Relaxed structures from a DFT study of H on N's site at the perfect basal screw dislocation in GaN (P63mc)

They can include metastable forms and reference structures, such as a clean host or a free molecule. Learned potentials proposed many of the starting structures, and made any amorphous part.

The defect in the dipole's cell (Ga288HN287), relaxed in r2SCAN:
576
Lattice="16.6421 -15.5336 1.5917 16.5744 15.5336 -1.592 0 0 12.7345" pbc="T T T"
N 23.266 7.443 -0.687
Ga 10.368 8.083 -0.625
N 12.208 7.452 -0.474
Ga 21.429 8.092 -0.516
N 21.435 10.044 -0.495
Ga 12.211 10.668 -0.486
N 21.426 4.878 -0.408
Ga 12.221 5.503 -0.417
N 17.737 7.462 -0.408
Ga 15.898 8.095 -0.399
N 15.9 10.044 -0.401
Ga 17.738 10.682 -0.396
N 15.904 4.869 -0.315
Ga 17.74 5.514 -0.325
N 17.735 12.632 -0.321
Ga 15.896 13.264 -0.296
N 12.208 2.264 -0.184
Ga 21.401 2.929 -0.245
N 17.722 2.278 -0.137
Ga 15.892 2.924 -0.146
N 15.927 -0.315 0.134
Ga 17.758 0.341 0.114
N 21.442 -0.321 0.202
Ga 12.237 0.326 0.183
N 3.863 2.273 0.209
Ga 29.739 2.904 0.195
N 17.769 -2.9 0.326
Ga 15.943 -2.244 0.314
Ga 23.253 0.352 0.28
N 25.998 2.245 0.349
N 12.251 -2.922 0.387
Ga 21.468 -2.266 0.424
N 10.433 -0.326 0.376
Ga 12.215 -4.861 0.512
Ga 10.406 -2.264 0.534
N 23.296 -2.897 0.631
Ga 7.614 2.9 0.562
N 7.617 4.851 0.613
Ga 26.044 5.484 0.63
N 10.399 -5.505 0.653
Ga 23.317 -4.85 0.66
N 27.013 -5.5 0.941
Ga 6.697 -4.849 0.939
Ga 24.196 8.083 0.884
N 6.692 -2.896 0.964
Ga 24.214 2.9 1.033
N 24.217 4.852 0.981
Ga 9.448 5.489 0.966
N 9.433 7.442 0.952
Ga 27.02 -2.27 1.063
N 20.499 7.463 1.09
Ga 13.135 8.089 1.125
N 13.138 10.037 1.111
Ga 20.504 10.68 1.114
N 28.853 -2.919 1.205
Ga 4.855 -2.272 1.175
N 27.035 -0.327 1.218
N 9.397 2.246 1.244
N 13.149 4.862 1.198
Ga 20.499 5.515 1.186
N 14.976 7.457 1.193
Ga 18.66 8.098 1.177
N 18.663 10.048 1.187
Ga 14.975 10.677 1.193
Ga 6.647 0.349 1.316
N 18.662 4.875 1.273
Ga 14.982 5.508 1.264
N 14.974 12.626 1.28
Ga 18.659 13.266 1.278
N 4.84 -0.321 1.391
Ga 28.845 0.313 1.414
N 20.465 2.276 1.386
Ga 13.136 2.918 1.398
Ga 18.646 2.928 1.434
N 32.536 -0.318 1.457
Ga 1.149 0.323 1.482
N 14.97 2.273 1.46
N 15 -13.265 1.726
N 18.683 -0.314 1.728
Ga 14.997 0.332 1.712
Ga 20.512 0.344 1.747
Ga 18.685 -12.62 1.755
N 13.178 -0.323 1.787
N 28.81 2.261 1.777
Ga 4.8 2.921 1.84
N 18.701 -10.665 1.913
Ga 15.01 -10.042 1.928
N 15.011 -2.913 1.902
Ga 18.7 -2.257 1.915
Ga 26.98 2.902 1.943
N 13.179 -10.676 1.987
Ga 20.542 -10.028 2.001
N 15.007 -8.083 1.993
Ga 18.704 -7.445 2.015
N 18.698 -5.492 1.998
Ga 15.002 -4.855 2.026
N 20.529 -2.904 2.013
Ga 13.167 -2.265 1.957
N 24.292 -0.315 2.022
Ga 9.445 0.321 1.96
N 6.594 2.24 2.026
N 20.536 -8.076 2.096
Ga 13.162 -7.455 2.065
N 13.173 -5.502 2.075
Ga 20.546 -4.854 2.077
N 9.463 -8.094 2.235
N 9.467 -2.91 2.166
Ga 24.25 -2.256 2.235
N 26.993 4.848 2.18
Ga 6.67 5.485 2.194
Ga 24.241 -7.452 2.304
N 24.243 -5.497 2.271
Ga 9.463 -4.858 2.263
N 7.633 -5.496 2.508
Ga 26.083 -4.858 2.521
Ga 7.639 -2.256 2.545
N 23.266 7.443 2.497
N 26.07 -2.909 2.613
N 10.392 4.851 2.597
Ga 23.267 5.488 2.583
Ga 10.368 8.083 2.558
N 12.208 7.452 2.71
Ga 21.429 8.092 2.667
N 21.435 10.044 2.689
Ga 12.211 10.669 2.698
N 3.923 -2.902 2.767
Ga 29.777 -2.274 2.823
N 7.691 -0.315 2.755
Ga 26.051 0.317 2.818
N 23.194 2.24 2.752
Ga 10.379 2.908 2.833
N 21.426 4.877 2.776
Ga 12.221 5.503 2.767
N 17.737 7.462 2.776
Ga 15.898 8.095 2.785
N 15.9 10.044 2.783
Ga 17.738 10.682 2.787
Ga 21.401 2.928 2.938
N 15.904 4.868 2.869
Ga 17.739 5.514 2.859
N 17.735 12.633 2.862
Ga 15.895 13.266 2.887
N 2.079 -0.316 3.048
N 29.782 -0.324 2.99
Ga 3.905 0.336 3.031
N 12.208 2.263 2.999
N 17.722 2.277 3.047
Ga 15.893 2.923 3.037
Ga 31.606 0.317 3.066
N 17.758 -13.26 3.322
Ga 15.927 -12.627 3.331
N 15.928 -0.317 3.318
Ga 17.757 0.337 3.295
N 21.443 -0.321 3.387
Ga 12.238 0.322 3.364
N 3.863 2.273 3.392
Ga 29.739 2.905 3.377
N 15.94 -10.671 3.499
Ga 17.778 -10.034 3.509
N 17.768 -2.905 3.508
Ga 15.933 -2.259 3.482
Ga 23.253 0.351 3.463
N 25.997 2.246 3.532
N 21.467 -10.66 3.592
Ga 12.246 -10.041 3.603
N 17.772 -8.079 3.594
Ga 15.935 -7.454 3.585
N 15.941 -5.5 3.592
Ga 17.781 -4.851 3.584
N 12.249 -2.921 3.573
Ga 21.467 -2.268 3.604
N 10.433 -0.326 3.56
N 12.24 -8.087 3.661
Ga 21.473 -7.447 3.703
N 21.469 -5.494 3.681
Ga 12.235 -4.865 3.676
Ga 10.41 -2.267 3.717
Ga 7.614 2.9 3.745
Ga 10.393 -7.456 3.813
N 10.405 -5.503 3.838
Ga 23.314 -4.85 3.841
N 23.297 -2.897 3.815
N 7.617 4.851 3.795
Ga 26.044 5.484 3.81
N 23.304 -8.093 3.874
N 27.013 -5.5 4.125
Ga 6.698 -4.849 4.123
N 6.692 -2.896 4.147
Ga 9.448 5.489 4.149
N 9.433 7.442 4.136
Ga 24.197 8.083 4.067
Ga 27.02 -2.27 4.246
Ga 24.214 2.9 4.216
N 24.217 4.852 4.164
N 20.499 7.463 4.274
Ga 13.135 8.089 4.309
N 13.138 10.037 4.295
Ga 20.504 10.68 4.297
N 28.853 -2.918 4.389
Ga 4.855 -2.272 4.359
N 27.035 -0.326 4.401
N 9.397 2.246 4.427
N 13.149 4.862 4.382
Ga 14.982 5.508 4.448
Ga 20.499 5.515 4.369
N 14.976 7.457 4.377
Ga 18.66 8.098 4.361
N 18.663 10.048 4.37
Ga 14.975 10.678 4.376
Ga 6.648 0.349 4.499
N 18.662 4.875 4.456
N 14.974 12.628 4.463
Ga 18.659 13.267 4.462
N 4.84 -0.321 4.574
N 32.536 -0.316 4.641
Ga 28.845 0.313 4.596
N 14.97 2.273 4.644
N 20.465 2.276 4.57
Ga 13.136 2.917 4.581
Ga 18.646 2.928 4.616
Ga 1.15 0.323 4.664
N 15 -13.265 4.907
Ga 18.684 -12.62 4.934
N 18.684 -0.314 4.912
Ga 14.998 0.331 4.891
Ga 20.511 0.344 4.929
N 13.178 -0.323 4.971
N 28.809 2.261 4.958
Ga 4.801 2.92 5.022
N 18.701 -10.664 5.094
Ga 15.011 -10.041 5.097
N 15.01 -2.911 5.09
Ga 13.168 -2.265 5.136
Ga 18.699 -2.258 5.086
Ga 9.445 0.321 5.143
Ga 26.978 2.901 5.125
N 13.18 -10.676 5.17
Ga 20.542 -10.028 5.181
N 15.008 -8.083 5.177
Ga 13.163 -7.453 5.243
Ga 18.704 -7.445 5.187
N 18.698 -5.492 5.185
Ga 15.003 -4.854 5.164
N 20.528 -2.904 5.196
N 24.292 -0.315 5.207
N 6.594 2.24 5.209
N 20.536 -8.076 5.28
N 13.175 -5.502 5.262
Ga 20.545 -4.853 5.253
N 9.467 -2.91 5.349
N 9.463 -8.094 5.418
Ga 9.466 -4.858 5.442
Ga 24.249 -2.257 5.417
N 26.992 4.849 5.362
Ga 6.672 5.484 5.377
Ga 24.241 -7.452 5.486
N 24.242 -5.497 5.454
N 7.635 -5.496 5.692
Ga 26.083 -4.858 5.703
Ga 7.639 -2.256 5.728
N 23.266 7.443 5.68
Ga 10.368 8.083 5.742
N 26.069 -2.909 5.797
N 10.392 4.851 5.781
Ga 23.267 5.488 5.766
N 7.691 -0.315 5.939
N 23.193 2.24 5.936
N 12.208 7.452 5.893
Ga 21.429 8.092 5.851
N 21.435 10.045 5.872
Ga 12.211 10.669 5.881
N 3.922 -2.901 5.95
Ga 29.777 -2.272 6.007
Ga 26.05 0.316 6.001
Ga 10.379 2.908 6.016
N 21.426 4.878 5.96
Ga 12.221 5.503 5.95
Ga 17.739 5.514 6.042
N 17.737 7.462 5.959
Ga 15.898 8.096 5.968
N 15.9 10.045 5.966
Ga 17.738 10.683 5.971
N 17.734 12.634 6.046
Ga 21.401 2.928 6.121
N 15.904 4.869 6.053
Ga 15.895 13.267 6.07
N 2.078 -0.313 6.232
N 29.783 -0.321 6.174
Ga 3.906 0.335 6.214
Ga 31.607 0.319 6.25
N 12.208 2.264 6.183
N 17.722 2.279 6.231
Ga 15.892 2.923 6.22
N 17.758 -13.26 6.504
Ga 15.927 -12.632 6.508
N 15.929 -0.313 6.503
Ga 12.238 0.324 6.545
Ga 17.758 0.34 6.476
N 21.442 -0.321 6.571
Ga 23.253 0.352 6.647
N 3.864 2.273 6.575
Ga 29.734 2.899 6.559
N 15.942 -10.672 6.675
Ga 17.78 -10.036 6.686
N 17.767 -2.901 6.691
Ga 15.937 -2.249 6.651
N 10.434 -0.326 6.745
N 25.997 2.246 6.716
N 21.468 -10.659 6.774
Ga 12.242 -10.042 6.779
N 12.24 -8.085 6.844
N 17.773 -8.079 6.777
Ga 15.942 -7.452 6.75
N 15.941 -5.499 6.774
Ga 12.227 -4.862 6.844
Ga 17.779 -4.841 6.752
N 12.25 -2.921 6.758
Ga 21.467 -2.267 6.784
Ga 21.475 -7.45 6.882
N 21.468 -5.495 6.862
Ga 10.407 -2.265 6.899
Ga 7.614 2.9 6.928
Ga 10.389 -7.457 6.995
N 10.407 -5.504 7.025
Ga 23.317 -4.85 7.023
N 23.295 -2.897 6.999
N 7.617 4.851 6.98
Ga 26.043 5.484 6.994
N 23.304 -8.093 7.057
N 27.013 -5.499 7.309
Ga 6.698 -4.849 7.306
N 6.692 -2.896 7.331
N 24.217 4.852 7.348
Ga 9.448 5.489 7.332
N 9.433 7.442 7.32
Ga 24.195 8.083 7.25
Ga 27.019 -2.27 7.43
Ga 24.213 2.901 7.399
Ga 4.854 -2.272 7.542
N 20.499 7.463 7.457
Ga 13.135 8.089 7.492
Ga 18.66 8.099 7.544
N 13.138 10.037 7.478
Ga 20.503 10.68 7.481
N 28.853 -2.917 7.572
N 27.035 -0.326 7.585
N 9.397 2.247 7.611
N 13.149 4.862 7.566
N 18.662 4.876 7.64
Ga 14.982 5.509 7.631
Ga 20.499 5.515 7.553
N 14.976 7.457 7.56
N 18.663 10.048 7.554
Ga 14.975 10.678 7.559
N 14.974 12.628 7.646
Ga 18.659 13.268 7.645
Ga 6.648 0.349 7.682
N 4.84 -0.321 7.758
N 32.536 -0.313 7.824
Ga 1.149 0.326 7.848
Ga 28.844 0.312 7.781
N 14.97 2.274 7.828
N 20.465 2.276 7.754
Ga 13.135 2.918 7.764
Ga 18.645 2.929 7.8
N 15.001 -13.256 8.091
Ga 18.686 -12.625 8.114
N 18.683 -0.311 8.097
Ga 14.999 0.334 8.075
Ga 20.514 0.347 8.113
N 28.808 2.261 8.143
N 13.179 -0.32 8.155
Ga 4.801 2.92 8.207
N 18.706 -10.665 8.271
Ga 15 -10.077 8.26
N 15 -8.08 8.345
Ga 14.952 -4.817 8.26
N 15.009 -2.906 8.273
Ga 13.154 -2.254 8.321
Ga 18.703 -2.247 8.258
Ga 9.444 0.322 8.326
Ga 26.977 2.901 8.309
N 13.173 -10.677 8.351
Ga 20.55 -10.029 8.363
Ga 13.146 -7.456 8.428
Ga 18.709 -7.451 8.358
N 18.687 -5.495 8.365
Ga 20.568 -4.851 8.433
N 20.525 -2.905 8.381
N 24.291 -0.315 8.39
N 6.594 2.241 8.393
N 20.535 -8.074 8.463
N 13.179 -5.504 8.453
N 9.465 -2.91 8.533
N 26.992 4.848 8.546
N 9.463 -8.094 8.601
N 24.241 -5.497 8.638
Ga 9.464 -4.857 8.626
Ga 24.249 -2.256 8.601
Ga 6.672 5.485 8.561
Ga 24.241 -7.452 8.67
N 7.634 -5.496 8.876
Ga 26.083 -4.858 8.887
Ga 7.637 -2.256 8.911
N 23.266 7.443 8.864
Ga 10.368 8.083 8.925
N 26.069 -2.909 8.98
N 10.392 4.852 8.964
Ga 23.267 5.488 8.95
Ga 21.428 8.092 9.034
N 3.922 -2.901 9.134
N 7.691 -0.315 9.122
N 23.193 2.24 9.12
N 21.426 4.878 9.143
Ga 12.221 5.503 9.134
N 12.208 7.452 9.077
N 17.737 7.462 9.143
N 15.9 10.045 9.149
N 21.435 10.045 9.056
Ga 12.211 10.669 9.064
Ga 29.777 -2.272 9.191
Ga 26.05 0.316 9.186
Ga 10.378 2.909 9.2
N 15.904 4.87 9.237
Ga 17.74 5.515 9.226
Ga 15.898 8.096 9.152
Ga 17.738 10.683 9.154
N 17.735 12.634 9.229
Ga 21.401 2.929 9.305
Ga 15.895 13.266 9.254
N 2.078 -0.313 9.414
N 29.783 -0.321 9.358
Ga 3.906 0.335 9.398
Ga 31.607 0.32 9.434
N 12.208 2.265 9.367
N 17.721 2.278 9.415
Ga 15.892 2.925 9.404
N 17.758 -13.251 9.689
Ga 15.926 -12.627 9.697
N 15.928 -0.321 9.688
Ga 12.236 0.328 9.73
Ga 17.758 0.341 9.662
Ga 29.733 2.898 9.746
H 15.913 -5.339 9.8
Ga 15.929 -2.251 9.843
N 21.442 -0.321 9.754
Ga 23.254 0.352 9.831
N 3.865 2.273 9.759
N 15.939 -10.643 9.865
Ga 17.806 -10.074 9.873
Ga 15.932 -7.768 9.948
N 12.247 -2.916 9.939
N 17.764 -2.902 9.878
N 10.433 -0.324 9.928
N 25.998 2.246 9.9
N 21.467 -10.658 9.959
Ga 12.241 -10.045 9.968
N 12.239 -8.087 10.027
N 17.787 -8.074 9.96
N 21.466 -5.492 10.049
Ga 12.225 -4.853 10.036
Ga 17.937 -4.793 9.956
Ga 21.467 -2.265 9.971
Ga 21.475 -7.448 10.07
Ga 10.402 -2.263 10.084
Ga 7.614 2.9 10.113
N 23.303 -8.092 10.241
Ga 10.385 -7.456 10.179
N 10.407 -5.503 10.205
Ga 23.318 -4.849 10.208
N 23.295 -2.897 10.182
N 7.616 4.851 10.163
Ga 26.043 5.484 10.179
Ga 24.195 8.083 10.434
N 27.012 -5.499 10.492
Ga 6.697 -4.849 10.489
N 6.692 -2.895 10.515
N 24.217 4.852 10.531
Ga 9.448 5.489 10.516
N 9.433 7.442 10.503
Ga 27.02 -2.27 10.613
Ga 24.214 2.901 10.584
N 20.499 7.463 10.641
Ga 4.854 -2.272 10.726
N 13.149 4.863 10.749
Ga 20.499 5.516 10.737
N 14.976 7.457 10.744
Ga 13.135 8.089 10.676
Ga 18.66 8.099 10.728
N 13.138 10.037 10.662
N 18.663 10.048 10.737
Ga 14.975 10.677 10.743
Ga 20.504 10.68 10.664
N 28.853 -2.918 10.755
N 27.035 -0.327 10.769
N 9.397 2.247 10.795
N 18.662 4.876 10.823
Ga 14.982 5.509 10.815
N 14.974 12.627 10.83
Ga 18.659 13.266 10.83
N 4.84 -0.321 10.942
Ga 6.647 0.349 10.867
N 20.465 2.276 10.937
Ga 13.135 2.919 10.949
N 32.535 -0.314 11.008
Ga 1.15 0.322 11.033
Ga 28.844 0.312 10.966
N 14.97 2.274 11.011
Ga 18.645 2.929 10.984
N 15.002 -13.254 11.274
Ga 18.687 -12.626 11.308
N 13.179 -0.319 11.338
N 18.682 -0.312 11.279
Ga 14.999 0.336 11.261
Ga 20.514 0.347 11.297
N 28.809 2.26 11.329
Ga 4.801 2.92 11.393
N 13.169 -10.678 11.539
N 18.705 -10.665 11.467
Ga 14.998 -10.083 11.495
N 15.013 -2.912 11.453
Ga 13.147 -2.251 11.503
Ga 18.703 -2.244 11.476
Ga 9.444 0.323 11.511
Ga 26.979 2.901 11.494
Ga 20.549 -10.029 11.552
N 15.002 -8.078 11.555
N 20.536 -8.075 11.646
Ga 13.144 -7.463 11.614
Ga 18.708 -7.453 11.577
N 13.169 -5.507 11.618
N 18.688 -5.498 11.557
Ga 20.569 -4.85 11.635
N 20.526 -2.905 11.563
N 24.291 -0.315 11.573
N 6.594 2.24 11.577
Ga 14.911 -4.783 11.726
N 9.466 -2.909 11.717
N 26.991 4.848 11.731
Ga 6.671 5.484 11.746
N 9.463 -8.094 11.785
N 24.241 -5.496 11.822
Ga 9.463 -4.857 11.809
Ga 24.249 -2.256 11.785
Ga 24.241 -7.451 11.854
N 7.633 -5.496 12.058
Ga 26.083 -4.858 12.071
Ga 7.637 -2.256 12.096
N 10.392 4.851 12.148
Ga 23.268 5.488 12.134
N 26.069 -2.909 12.164
N 3.923 -2.902 12.318
N 7.691 -0.314 12.306
N 23.194 2.24 12.304
Ga 29.777 -2.274 12.374
Ga 26.051 0.316 12.37
Ga 10.379 2.909 12.384
N 29.782 -0.324 12.542
N 2.078 -0.316 12.599
Ga 3.905 0.335 12.583
Ga 31.606 0.316 12.619
N 17.759 -13.26 12.875
Ga 15.928 -12.634 12.888
N 15.941 -10.673 13.057
N 21.467 -10.659 13.145
Ga 17.78 -10.038 13.066
N 17.772 -8.08 13.146
N 15.945 -5.503 13.138
Ga 17.785 -4.839 13.148
Ga 12.241 -10.043 13.16
N 12.24 -8.086 13.212
Ga 15.942 -7.459 13.152
N 21.469 -5.495 13.236
Ga 21.475 -7.449 13.258
N 23.305 -8.093 13.424
Ga 10.388 -7.459 13.365
